Relaxed surfaces of Ba4Al6O13 (I-43m)

Miller indices refer to the conventional cell with roughly a = 9.3 Å. A slab's termination, or an adsorbate's site, needn't be the most stable one. Unless it was free, the lattice is the bulk crystal's, which may come from another functional.

A (110) slab (12 Al, 8 Ba and 26 O atoms), relaxed in r2SCAN with the first 17 atoms held:
46
Lattice="8.0696 0 0 -2.6899 7.6081 0 0 0 27.3303" pbc="T T F"
Al 4.035 0 11.194
Al -1.345 3.804 11.194
O 6.172 5.327 11.852
O 2.965 7.594 11.852
Ba 1.805 2.552 12.321
O 0.275 0.389 12.501
O 6.728 2.67 12.525
O 0.275 7.233 12.525
Al 6.725 0.951 12.842
Al -1.345 6.657 12.842
O 6.172 0.759 14.489
O 2.69 3.804 14.489
Ba 5.345 3.804 14.489
O -1.342 6.072 14.489
Ba 1.805 6.307 14.489
Al 6.725 0.951 16.136
Al -1.345 6.657 16.136
Ba 7.041 2.464 7.94
Ba -0.024 7.459 7.94
O 4.4 1.839 7.99
O 0.267 4.761 7.99
O 0.235 0.333 8.468
Al 4.041 2.73 9.441
Al 1.227 4.72 9.441
O 2.863 4.049 9.513
O 5.587 3.472 9.925
Ba 4.43 6.265 9.913
O 1.411 6.425 9.925
O 3.483 1.57 10.675
O 0.319 3.807 10.675
Ba 1.741 2.462 16.323
O 6.841 2.659 16.529
O 0.227 7.336 16.529
O 0.207 0.292 16.583
O 5.649 0.046 17.202
O -1.84 5.342 17.202
Al 4.009 0.144 17.825
Al -1.2 3.828 17.825
O 3.539 1.774 18.301
O 0.493 3.928 18.301
Ba 4.684 6.625 18.796
Al 4.193 3.115 19.072
Al 1.539 4.992 19.072
O 5.821 3.508 19.197
O 1.367 6.657 19.197
O 3.14 4.44 19.369

A (211) slab (18 Al, 12 Ba and 39 O atoms), relaxed in r2SCAN with the first 25 atoms held:
69
Lattice="8.0696 0 0 0 13.1775 0 0 0 27.2121" pbc="T T F"
O 3.482 3.952 11.704
O 3.482 9.226 11.704
O 4.038 6.589 12.449
Ba 1.805 2.168 12.734
Ba 7.185 6.589 12.685
Ba 1.805 11.01 12.734
O 6.728 1.964 12.852
O 6.728 11.214 12.852
Al 4.035 4.942 13.034
Al 4.035 8.236 13.034
O 5.655 4.625 13.61
O 5.655 8.553 13.61
O 2.69 0 13.985
Ba 5.345 0 13.985
Al 6.725 3.294 13.985
O 0.275 3.952 13.972
O 0.275 9.226 13.972
Al 6.725 9.883 13.985
O 2.965 4.601 14.374
O 2.965 8.576 14.374
O 0.792 6.589 14.744
Al 1.345 4.942 14.936
Al 1.345 8.236 14.936
O 6.172 2.637 15.508
O 6.172 10.54 15.508
O 0.538 10.158 8.313
O 1.57 13.042 8.489
Ba 6.911 8.598 8.814
Ba 6.689 4.611 8.987
Ba 4.405 12.98 9.029
O 4.158 4.673 9.058
O 4.325 8.434 9.13
Al 1.281 11.393 9.199
Al 1.372 1.174 9.522
O 2.949 11.114 9.802
O 2.86 1.938 9.879
Ba 2.836 6.673 10.032
O 5.549 2.589 10.148
Al 3.957 3.336 10.144
O 7.782 6.417 10.113
O 5.68 10.652 10.147
Al 4.098 9.803 10.163
O 0.112 1.895 10.39
O 0.35 11.802 10.683
O 5.931 0.025 11.086
Al 6.598 1.632 11.139
Al 6.735 11.628 11.155
Ba 1.644 12.879 16.413
O 6.683 13.16 16.364
Ba 4.637 4.632 16.486
O 1.486 8.588 16.632
Ba 4.413 8.763 16.58
O 1.394 4.642 16.695
Al 6.759 1.658 16.837
Al 6.688 11.46 16.893
O 5.562 6.67 17.127
O 0.395 1.921 17.219
O 0.257 11.107 17.285
Al 1.497 3.156 17.457
Ba 7.94 6.831 17.926
Al 1.155 9.737 17.95
O 5.534 11.106 18.148
O 5.732 2.128 18.18
O 2.976 2.821 18.208
O 2.742 10.561 18.158
Al 4.166 1.641 18.483
Al 3.996 11.59 18.541
O 3.569 0.069 18.618
O 0.407 8.766 19.12

A (310) slab (24 Al, 16 Ba and 52 O atoms), relaxed in r2SCAN with the first 33 atoms held:
92
Lattice="9.3179 0 0 -4.659 14.7329 0 0 0 27.289" pbc="T T F"
O -3.253 14.442 11.438
O -1.406 12.364 11.725
O 4.659 2.947 12.015
O 6.064 7.359 12.005
O 1.406 13.267 12.026
O 3.253 8.263 12.306
O 1.406 6.184 12.592
Al 0 5.157 12.752
Al 0 12.523 12.752
O 8.842 1.169 12.904
Ba 6.192 1.008 12.985
Ba 3.126 10.817 13.023
O 0.476 10.897 13.184
O -1.406 5.883 13.496
Al -2.329 7.366 13.489
Al 2.329 7.366 13.489
O -1.406 8.85 13.481
O 0.476 3.836 13.793
Ba 3.126 3.916 13.954
Ba -3.126 13.725 13.992
O -0.476 13.564 14.073
Al 0 2.21 14.225
Al 0 9.576 14.225
O 1.406 8.549 14.385
O 3.253 6.47 14.671
O 1.406 1.466 14.951
O 6.064 7.374 14.973
O 4.659 11.786 14.962
O 7.912 2.369 15.252
O 6.064 0.29 15.539
Al 4.659 6.63 15.699
Al 0 13.996 15.699
O -0.476 10.008 15.851
Ba 7.805 1.543 8.281
Ba 1.844 10.659 8.256
O 4.399 10.08 8.361
O 5.341 1.287 8.456
O -1.186 3.862 8.693
O -2.473 8.125 8.902
Al 0.237 14.466 8.903
Al 5.25 8.677 8.979
O 1.386 13.203 9.067
O 1.782 4.371 9.35
O -1.323 14.289 9.48
O 0.827 9.191 9.63
O -3.158 12.083 9.625
Al 0.192 3.82 9.788
O 4.287 7.409 9.759
Al 4.781 11.112 9.783
Ba 6.685 5.641 9.891
Ba 3.255 2.404 9.983
Ba 1.717 6.805 10.016
O 0.414 2.105 10.22
O 7.896 0.047 10.549
O 3.334 11.805 10.489
Al -2.305 13.29 10.517
Al 2.379 13.271 10.543
Ba -1.331 9.735 10.728
O 5.187 9.695 10.798
O -0.417 4.866 11.089
Al 0.026 0.77 11.258
Al 4.667 8.094 11.353
Ba -3.094 9.905 15.421
Ba 7.769 4.834 15.842
O 5.133 5 15.944
O 3.269 0.026 16.492
Al 2.376 1.563 16.456
Al 6.903 1.557 16.461
Ba 1.298 7.408 16.669
O 3.258 3.055 16.764
O 0.274 12.533 16.913
Ba 3.237 12.525 16.889
O 4.091 7.763 16.996
Al 4.743 3.932 17.243
Al 0.168 10.763 17.247
O 6.058 2.809 17.336
O 0.449 5.328 17.41
O 7.841 0.564 17.584
O 1.879 10.1 17.676
Al 0.126 0.402 18.007
O 1.374 1.546 17.957
Al 3.428 9.219 18.13
O 4.926 10.209 18.111
O -1.419 10.435 18.324
O -4.077 13.532 18.288
O 4.327 5.214 18.508
Al 4.59 6.97 18.645
Al -2.875 9.462 18.595
Ba -1.701 13.277 18.556
Ba 1.774 4.094 18.768
O 6.18 7.799 18.874
O 3.321 7.988 19.355

A (431) slab (36 Al, 24 Ba and 78 O atoms), relaxed in r2SCAN with the first 58 atoms held:
138
Lattice="8.0696 0 0 2.6899 27.4312 0 0 0 28.2404" pbc="T T F"
O 3.482 0.209 11.935
O 3.482 16.67 11.933
O 2.965 19.418 11.922
Al 4.035 6.33 12.117
O 2.965 7.713 12.126
O 5.655 18.683 12.128
Al 9.414 20.046 12.117
O 5.655 6.966 12.286
Ba 4.495 25.641 12.43
O 9.418 25.412 12.486
Al 1.345 11.342 12.574
Al 4.035 18.2 12.574
O 8.344 7.478 12.853
O 5.38 23.211 13.031
Ba 8.035 23.211 13.031
Ba 7.185 14.09 13.054
O 2.965 11.486 13.215
O 4.038 14.253 13.224
O 4.038 2.536 13.382
O 3.482 5.277 13.398
Al 4.035 0.791 13.488
Al 6.725 7.649 13.488
Ba 7.185 2.471 13.609
O 5.655 12.033 13.749
O 6.172 9.285 13.76
O 8.862 20.255 13.762
Al 4.035 12.661 13.945
Al 9.414 26.376 13.945
O 5.655 0.327 13.953
O 8.344 11.297 13.956
O 2.965 27.011 14.114
O 4.038 18.027 14.314
Ba 7.185 18.256 14.257
Al 4.035 3.956 14.401
Al 6.725 10.814 14.401
O 2.965 0.093 14.68
Ba 1.805 6.705 14.882
Ba 2.655 15.826 14.858
O 8.07 15.826 14.858
O 5.655 4.101 15.043
O 6.728 6.868 15.052
O 9.418 22.582 15.21
O 8.862 25.322 15.225
Al 1.345 0.264 15.315
Al 9.414 20.837 15.315
Ba 4.495 22.517 15.436
O 0.792 1.9 15.587
O 8.344 4.648 15.576
O 3.482 12.87 15.59
O 2.965 3.912 15.783
Al 6.725 5.275 15.772
Al 4.035 18.991 15.772
O 2.965 20.373 15.781
O 5.655 19.626 15.941
O 6.728 10.642 16.141
Ba 1.805 10.87 16.084
Al 1.345 3.429 16.229
Al 9.414 24.002 16.229
O 4.344 25.009 7.771
Ba 7.081 25.068 8.268
O 0.32 0.292 8.486
O 8.075 21.926 8.536
Al 3.998 26.43 8.824
Al 3.86 23.86 8.952
O 2.821 22.503 9.126
Al 6.539 21.759 9.18
Ba 6.89 1.939 9.372
O 5.443 23.05 9.375
O 5.603 26.563 9.545
O 6.771 17.505 9.632
O 4.399 1.762 9.722
Al 9.271 22.451 9.719
Ba 1.936 17.487 10.024
O 6.106 20.346 9.999
O 8.351 26.671 10.045
O 8.739 7.415 10.129
O 8.398 15.201 10.106
Al 6.834 15.911 10.125
O 3.09 25.186 10.067
O 8.589 23.965 10.248
Al 4.131 0.187 10.324
O 3.027 14.517 10.355
Ba 7.087 5.667 10.613
Al 1.458 13.977 10.572
O 4.263 5.346 10.69
Al 6.693 18.889 10.74
Al 9.407 25.456 10.721
Ba 2.854 3.342 11.065
O 5.734 15.073 11.077
O 7.998 3.296 11.208
O 9.364 21.533 11.242
O 8.35 18.826 11.389
Ba 4.202 21.714 11.445
Al 1.284 8.15 11.556
O 1.447 9.938 11.591
O 8.966 12.85 11.668
Al 4.075 15.046 11.655
Ba 4.356 9.642 11.918
O 2.872 8.799 16.14
O 8.32 20.097 16.486
Ba 5.22 7.988 16.721
Ba 7.159 26.858 16.741
O 3.003 24.12 16.773
O 4.076 26.888 16.847
Ba 6.904 15.179 17.022
O 3.467 17.915 17.033
O 4.072 15.191 17.1
Al 6.717 20.398 17.125
Al 3.967 13.431 17.164
O 5.891 5.681 17.293
Al 6.729 11.733 17.405
O 6.166 21.994 17.419
O 5.612 12.973 17.56
O 8.338 23.94 17.574
O 5.578 24.699 17.629
Al 3.934 25.357 17.687
Ba 4.429 3.515 17.818
O 5.612 1.322 17.872
O 1.518 3.128 17.956
Al 4.022 16.654 18.086
Al 6.747 23.541 18.151
Ba 8.07 1.132 18.349
O 8.151 11.971 18.309
O 2.83 12.77 18.302
O 5.707 16.869 18.575
Ba 1.96 19.781 18.564
Al 9.33 13.108 18.745
O 6.695 19.64 18.762
O 8.774 14.684 19.114
Al 6.818 18.01 19.113
O 3.09 25.672 19.171
O 2.968 16.617 19.471
Al 9.425 16.205 19.554
O 8.296 17.458 19.739
O 2.963 21.519 19.704
Ba 9.729 23.834 19.753
O 6.971 23.223 19.852
Ba 5.345 21.587 20.249

A (210) slab (30 Al, 20 Ba and 65 O atoms), relaxed in r2SCAN with the first 39 atoms held:
115
Lattice="9.3179 0 0 0 20.8355 0 0 0 26.243" pbc="T T F"
O 3.253 1.47 11.241
O 5.135 3.539 11.236
Ba 6.192 8.361 11.724
O 8.842 8.532 11.667
O 6.064 14.788 11.651
O 6.064 1.044 12.092
Al 4.659 2.084 12.08
Al 0 12.501 12.08
O 1.406 13.541 12.067
O 3.253 15.639 12.077
O 7.912 19.781 12.082
Ba 1.533 6.224 12.436
O 4.183 6.053 12.493
O 1.406 20.633 12.508
O 0.476 11.046 12.924
O 7.912 13.115 12.919
O 0 4.167 13.122
Al 0 9.376 13.122
Ba 3.126 11.103 13.095
Al 2.329 14.585 13.122
Al 6.988 14.585 13.122
Ba 3.126 18.066 13.148
Al 0 19.794 13.122
O 7.912 16.055 13.324
O 0.476 18.123 13.319
O 1.406 8.537 13.735
Ba 1.533 2.11 13.807
O 4.183 2.281 13.75
Al 4.659 6.251 14.163
O 6.064 7.29 14.151
O 7.912 9.389 14.161
O 3.253 13.53 14.166
O 1.406 15.629 14.176
Al 0 16.668 14.163
Ba 6.192 20.809 14.519
O 6.064 14.382 14.592
O 8.842 20.638 14.576
O 5.135 4.796 15.007
O 3.253 6.864 15.002
O 1.813 5.024 7.863
O 3.893 18.388 8.317
Ba 1.607 18.54 8.412
O 7.955 5.042 8.462
Al 0.334 4.865 8.734
O 3.531 7.532 8.75
Ba 3.583 9.952 8.835
O 1.958 11.957 8.784
Ba 3.18 2.821 9.023
Al 2.488 6.24 8.978
Al 7.074 6.334 9.113
O 7.628 7.917 9.236
O 0.467 3.19 9.435
O 0.803 9.486 9.35
O 1.48 0.462 9.523
Al 0.648 11.192 9.479
O 0.47 16.742 9.5
Al 0.153 1.496 9.585
Ba 1.826 14.56 9.608
O 0.737 6.493 9.744
O 4.315 14.407 9.717
Al 4.63 18.681 9.839
Al 9.206 8.168 9.974
O 6.03 19.749 9.977
O 7.946 1.14 10.143
O 3.114 5.095 10.191
O 6.056 5.891 10.386
O 8.82 12.061 10.402
Ba 6.014 12.661 10.383
O 5.093 17.247 10.765
O 3.262 19.373 10.83
Ba 7.794 17.272 10.929
O 4.767 10.383 11.045
Al 4.639 15.571 10.976
Al 2.375 20.806 11.044
Al 6.926 20.759 11.011
Al 4.605 5.193 11.066
Ba 7.651 3.521 11.242
Ba 7.651 4.814 15.001
Al 4.605 3.141 15.177
Al 2.375 8.363 15.199
Al 6.926 8.411 15.232
O 4.767 18.786 15.198
Ba 7.794 11.898 15.314
Al 4.639 13.599 15.267
O 3.262 9.796 15.413
O 5.093 11.923 15.478
O 8.82 17.108 15.841
O 6.056 2.443 15.857
Ba 6.014 16.509 15.86
O 3.114 3.239 16.052
O 7.946 7.194 16.1
Al 9.206 0.166 16.269
O 6.03 9.421 16.266
Al 4.63 10.488 16.404
O 0.737 1.842 16.499
O 4.315 14.763 16.526
Ba 1.826 14.61 16.635
Al 0.153 6.838 16.658
O 1.48 7.872 16.72
O 0.47 12.428 16.743
O 0.467 5.144 16.808
Al 0.648 17.978 16.764
O 0.803 19.683 16.893
O 7.628 0.418 17.007
Al 7.074 2.001 17.13
Ba 3.18 5.513 17.22
Al 2.488 2.094 17.265
Ba 3.583 19.217 17.408
O 3.531 0.803 17.493
Al 0.334 3.47 17.509
O 1.958 17.212 17.459
O 7.955 3.293 17.781
Ba 1.607 10.63 17.831
O 3.893 10.782 17.926
O 1.813 3.31 18.38

A (321) slab (30 Al, 20 Ba and 65 O atoms), relaxed in r2SCAN with the first 41 atoms held:
115
Lattice="8.0696 0 0 -2.6899 20.129 0 0 0 28.2516" pbc="T T F"
O 1.348 9.788 12.019
O -1.898 15.814 12.01
O 5.655 3.007 12.264
O 0.275 7.032 12.261
O 2.965 7.625 12.743
Ba 4.495 13.868 12.684
O 1.348 13.645 12.761
Al 4.035 3.235 12.881
Al 1.345 8.267 12.881
O 0.792 0.864 13.006
O 3.482 4.889 13.003
O 5.655 6.911 13.015
O -1.342 18.263 13.24
Al 4.035 6.47 13.503
Ba -0.035 11.502 13.503
O 5.38 11.502 13.503
Al -1.345 16.535 13.503
Ba 1.805 18.218 13.471
O 0.275 16.115 14.009
Al 1.345 14.737 14.126
Al -1.345 19.77 14.126
O 2.965 15.385 14.236
Ba 7.185 2.421 14.355
O 4.038 2.599 14.509
O 0.792 8.625 14.5
O 5.655 15.947 14.754
O 0.275 19.972 14.751
O 5.655 0.436 15.233
Ba -0.885 6.679 15.174
O 4.038 6.456 15.251
Al 4.035 1.078 15.371
Al 4.035 16.175 15.371
O 0.792 13.804 15.497
O 3.482 17.829 15.494
O -2.415 19.851 15.506
O 1.348 11.074 15.73
O 0 4.313 15.994
Ba 2.655 4.313 15.994
Al 1.345 9.346 15.994
Ba 4.495 11.029 15.961
Al 4.035 19.41 15.994
O 4.104 12.856 8.147
Ba 5.307 5.121 8.408
O 4.155 15.984 8.417
O 5.405 18.867 8.381
O 0.381 19.384 8.382
Ba -0.536 12.684 8.587
Al 5.374 17.173 8.552
Al -1.192 19.694 8.863
O 3.206 5.31 9.001
O 5.794 10.636 8.981
Al 4.237 11.376 8.956
Al 4.201 14.329 9.144
O 0.372 9.899 9.204
Ba 1.556 17.307 9.275
O 5.955 2.918 9.444
O -1.286 16.803 9.414
Al -1.197 9.403 9.549
O 5.816 14.11 9.828
O 3.155 10.546 9.932
Ba 4.438 1.09 10.051
O 0.383 14.837 10.187
O 1.295 0.537 10.251
Al 1.477 10.512 10.437
O 3.056 14.178 10.441
O 6.292 8.191 10.545
O 0.897 12.168 10.517
Al -1.236 15.401 10.481
O 6.71 5.323 10.704
Al 6.653 3.55 10.916
Ba 1.824 5.171 10.916
Al 1.466 13.758 11.04
O 2.587 18.715 10.954
O 0.21 3.042 11.333
Ba 5.016 18.953 11.501
Al 1.331 1.755 11.589
Al 6.741 6.787 11.63
O 2.94 2.414 11.73
Ba 4.494 9.526 12.152
Al 4.063 7.513 16.64
O 2.917 8.826 16.585
Al 1.335 12.612 16.65
O 5.653 8.181 16.765
O 3.306 1.57 16.908
Ba -1 15.321 17.017
O 4.103 15.503 16.957
O 3.003 12.753 17.144
O 0.252 8.738 17.216
O 6.041 2.3 17.645
O 4.005 19.389 17.73
O 6.218 10.713 17.837
Al 6.707 9.065 17.883
O 0.183 12.78 17.934
O 0.073 17.357 17.92
Ba -1.001 19.648 17.909
O 3.595 6.47 18.017
Al 3.864 14.08 17.989
Al 4.377 2.078 18.207
O 5.487 13.405 18.188
Ba 2.465 17.204 18.422
Al 6.481 0.766 18.627
Ba 0.013 3.522 18.558
O 3.613 3.67 18.591
Al -1.366 12.22 18.685
Al 4.333 5.163 18.849
O -0.006 1.171 19.211
Ba 1.743 8.123 19.158
O 2.824 14.705 19.247
O 4.818 0.783 19.296
O 6.81 8.251 19.438
O 5.793 5.425 19.651
O 0.548 6.066 19.674
Al 7.022 6.6 19.693
O -0.838 12.116 20.317
Ba 1.299 13.091 20.328

A (310) slab (24 Al, 16 Ba and 52 O atoms), relaxed in r2SCAN with the first 35 atoms held:
92
Lattice="9.3179 0 0 -4.659 14.7329 0 0 0 27.5757" pbc="T T F"
O 8.842 1.169 11.725
Ba 6.192 1.008 11.805
Ba 3.126 10.817 11.843
O 0.476 10.897 12.005
O -1.406 5.883 12.316
Al -2.329 7.366 12.309
Al 2.329 7.366 12.309
O -1.406 8.85 12.302
O 0.476 3.836 12.614
Ba 3.126 3.916 12.775
Ba -3.126 13.725 12.813
O -0.476 13.564 12.894
Al 0 2.21 13.046
Al 0 9.576 13.046
O 1.406 8.549 13.205
O 3.253 6.47 13.492
O 1.406 1.466 13.772
O 6.064 7.374 13.793
O 4.659 11.786 13.783
O 7.912 2.369 14.073
O 6.064 0.29 14.36
Al 4.659 6.63 14.519
Al 0 13.996 14.519
O -0.476 10.008 14.671
Ba -1.533 4.924 14.79
Ba 6.192 9.847 14.752
O 5.135 5.004 14.951
O 3.253 2.957 15.249
Al 2.329 1.473 15.256
Al 6.988 1.473 15.256
O -1.406 14.722 15.263
O 0.476 12.675 15.56
Ba 3.126 12.756 15.722
O 4.183 7.671 15.84
Ba 1.533 7.832 15.76
O 1.944 4.253 8.387
O -2.943 11.92 8.392
Ba 3.534 2.057 8.718
Ba 2.012 6.653 8.855
O 4.385 6.879 8.875
Al 4.854 11.373 8.869
O 3.269 11.997 8.88
O -1.274 14.481 8.86
Al 0.627 3.552 9.166
O 0.773 1.875 9.264
O 7.643 0.259 9.383
Al -2.332 13.27 9.413
Al 2.496 13.383 9.501
O 4.974 9.845 9.647
Ba 6.08 5.042 9.937
O -0.506 4.567 9.955
Ba -1.637 9.891 10
Al -0.09 0.614 10.105
Al 4.669 8.117 10.059
O -3.864 13.82 10.188
O -1.531 12.308 10.691
O 4.792 3.075 10.776
O 6.149 7.547 10.794
O 1.425 13.107 10.783
O 3.254 8.252 11.091
O 1.395 6.185 11.362
Al -0.011 5.155 11.591
Al -0.041 12.51 11.598
Al 4.649 3.676 16.015
Al -0.086 11.089 16.005
O 6.096 2.708 16.126
O 7.97 0.518 16.328
O 0.107 5.784 16.611
O 1.404 1.374 16.696
O 1.387 10.434 16.748
O -1.611 11.261 16.797
O 5.447 9.728 17.264
Al -0.03 0.727 17.478
Al 4.559 8.231 17.466
O 4.137 4.327 17.591
Ba 1.349 3.69 17.794
Ba -1.491 13.886 17.85
O 4.933 13.758 17.921
Al 2.469 10.196 18.032
O 2.955 8.583 18.137
Al -2.367 10.311 18.095
O 5.407 6.977 18.301
Al 5.27 5.296 18.436
O -0.31 1.964 18.64
O -1.298 9.063 18.566
O 3.275 11.58 18.573
Al 4.848 12.241 18.69
O 4.613 0.607 18.831
Ba -1.152 6.762 18.816
Ba 6.454 2.063 18.872
O 6.599 4.648 19.213
O -3.017 11.562 19.186

A (411) slab (30 Al, 20 Ba and 65 O atoms), relaxed in r2SCAN with the first 48 atoms held:
115
Lattice="13.1775 0 0 -6.5888 13.9769 0 0 0 27.8927" pbc="T T F"
Al -1.647 4.659 11.757
Al 1.647 4.659 11.757
Ba 6.589 0.551 11.93
Ba -2.168 9.829 11.959
Ba 2.168 9.829 11.959
O 6.589 7.603 12.293
Al -3.294 13.2 12.306
Al 3.294 13.2 12.306
O -3.952 11.638 12.733
O 3.952 11.638 12.733
Al 4.942 7.765 12.855
Al 8.236 7.765 12.855
Ba 6.589 4.639 13.376
O -1.964 5.124 13.412
O 1.964 5.124 13.412
O 0 9.318 13.404
O 3.952 0.17 13.62
O 9.226 0.17 13.62
O 6.589 11.351 13.618
O 4.625 6.363 13.85
O 8.553 6.363 13.85
O 4.601 9.159 13.853
O 8.576 9.159 13.853
Al -4.942 10.871 13.953
Al 4.942 10.871 13.953
Ba 0 6.763 14.127
Ba 2.168 2.064 14.155
Ba 11.01 2.064 14.155
Al 3.294 5.435 14.502
Al 9.883 5.435 14.502
O 0 13.815 14.489
O 3.952 3.873 14.93
O 9.226 3.873 14.93
Al 4.942 0 15.051
Al 8.236 0 15.051
O 0 1.553 15.6
Ba 0 10.851 15.572
O -4.625 11.336 15.608
O 4.625 11.336 15.608
O 6.589 3.586 15.814
O -2.637 6.382 15.817
O 2.637 6.382 15.817
O 4.601 1.394 16.049
O 8.576 1.394 16.049
O -1.964 12.575 16.046
O 1.964 12.575 16.046
Al 4.942 3.106 16.149
Al 8.236 3.106 16.149
O 0 9.154 7.747
Al -1.491 9.431 8.525
Al 1.491 9.431 8.525
O -2.038 10.992 8.922
O 2.038 10.992 8.922
O 4.687 6.329 9.159
O 8.491 6.329 9.159
O 0 13.141 9.171
Ba 0 6.167 9.253
O -2.143 8.071 9.281
O 2.143 8.071 9.281
O 3.065 1.523 9.438
O 10.112 1.523 9.438
Ba 6.589 7.69 9.634
Al -1.537 12.501 9.557
Al 1.537 12.501 9.557
Ba 4.337 3.541 9.863
Ba 8.84 3.541 9.863
Al 3.358 6.945 10.058
Al 9.819 6.945 10.058
O 0 1.296 10.188
O -2.366 5.555 10.433
O 2.366 5.555 10.433
Al 1.727 1.522 10.552
Al 11.45 1.522 10.552
O -1.993 12.765 11.163
O 1.993 12.765 11.163
O 6.589 3.005 11.262
O 3.884 7.917 11.435
O 9.293 7.917 11.435
Ba 6.589 12.678 11.374
O 0 5.172 11.511
O 2.032 2.985 11.559
O 11.146 2.985 11.559
O 1.971 0.178 11.72
O 11.206 0.178 11.72
Ba 4.461 8.293 16.352
Ba 8.716 8.293 16.352
Al -3.367 11.757 16.75
Al 3.367 11.757 16.75
Ba 6.589 12.899 16.746
O 0 6.727 16.754
O 6.589 7.331 17.194
O -2.573 10.205 17.224
O 2.573 10.205 17.224
Al -1.635 6.305 17.258
Al 1.635 6.305 17.258
O 4.544 3.801 17.742
O 8.633 3.801 17.742
O -4.192 12.691 17.928
O 4.192 12.691 17.928
Ba 0 2.502 18.015
O -1.727 4.735 17.989
O 1.727 4.735 17.989
Al -1.623 9.139 18.12
Al 1.623 9.139 18.12
Al 2.954 3.625 18.338
Al 10.223 3.625 18.338
Ba 6.589 5.272 18.294
O -2.278 7.599 18.277
O 2.278 7.599 18.277
O 0 9.604 18.305
Ba 4.289 0.349 18.622
Ba 8.889 0.349 18.622
O 2.41 2.176 18.949
O 10.768 2.176 18.949
O 6.589 0.473 19.161

A (111) slab (24 Al, 16 Ba and 52 O atoms), relaxed in r2SCAN with the first 34 atoms held:
92
Lattice="13.1775 0 0 6.5888 11.4121 0 0 0 26.1027" pbc="T T F"
Ba 6.589 3.804 11.44
O 13.178 7.608 11.475
O 11.214 3.429 11.75
O 15.141 3.429 11.75
O 8.576 7.997 11.75
O 17.779 7.997 11.75
O 10.54 11.398 11.75
O 15.815 11.398 11.75
O 6.589 0.759 12.267
O 3.952 5.327 12.267
O 9.226 5.327 12.267
Al 4.942 0.951 12.82
Al 8.236 0.951 12.82
O 4.625 2.67 12.823
O 8.553 2.67 12.823
Al 3.294 3.804 12.82
Al 9.883 3.804 12.82
O 6.589 6.072 12.823
Al 4.942 6.657 12.82
Al 8.236 6.657 12.82
Ba 13.178 2.503 13.28
Ba 8.757 10.16 13.28
Ba 17.598 10.16 13.28
Ba 13.178 7.608 14.13
O 0 0 14.165
O 4.601 0.389 14.44
O 8.576 0.389 14.44
O 2.637 3.79 14.44
O 10.54 3.79 14.44
O 4.625 7.233 14.44
O 8.553 7.233 14.44
O 13.178 4.563 14.957
O 10.54 9.131 14.957
O 15.815 9.131 14.957
Ba 4.402 2.541 8.246
Ba 8.776 2.541 8.246
Ba 6.589 6.33 8.246
O 6.589 3.804 8.871
O 4.791 0.169 9.059
O 8.386 0.169 9.059
O 2.542 4.065 9.059
O 10.636 4.065 9.059
O 4.339 7.178 9.059
O 8.838 7.178 9.059
Ba 0 0 9.213
O 2.37 1.368 9.667
O 10.807 1.368 9.667
O 6.589 8.675 9.667
O 13.178 2.593 9.994
O 8.834 10.116 9.994
O 17.521 10.116 9.994
Al 3.396 0.01 10.072
Al 9.782 0.01 10.072
Al 1.706 2.936 10.072
Al 11.471 2.936 10.072
Al 4.9 8.466 10.072
Al 8.278 8.466 10.072
Ba 10.84 6.258 10.331
Ba 15.515 6.258 10.331
Ba 13.178 10.308 10.331
O 11.202 6.467 15.403
O 15.153 6.467 15.403
O 13.178 9.89 15.403
Al 11.519 4.791 15.478
Al 14.836 4.791 15.478
Al 9.909 7.58 15.478
Al 16.446 7.58 15.478
Al 11.567 10.453 15.478
Al 14.788 10.453 15.478
Ba 4.521 2.61 15.807
Ba 8.657 2.61 15.807
Ba 6.589 6.192 15.807
O 6.589 3.804 16.067
Ba 0 0 16.543
O 11.102 4.138 17.084
O 15.254 4.138 17.084
O 9.134 7.545 17.084
O 17.221 7.545 17.084
O 11.21 11.141 17.084
O 15.145 11.141 17.084
Al 11.569 2.82 17.953
Al 14.786 2.82 17.953
Al 8.227 8.609 17.953
Al 18.128 8.609 17.953
Al 9.835 11.395 17.953
Al 16.52 11.395 17.953
O 2.721 1.571 18.223
O 10.456 1.571 18.223
O 13.178 2.29 18.161
O 6.589 8.27 18.223
O 8.572 10.267 18.161
O 17.783 10.267 18.161
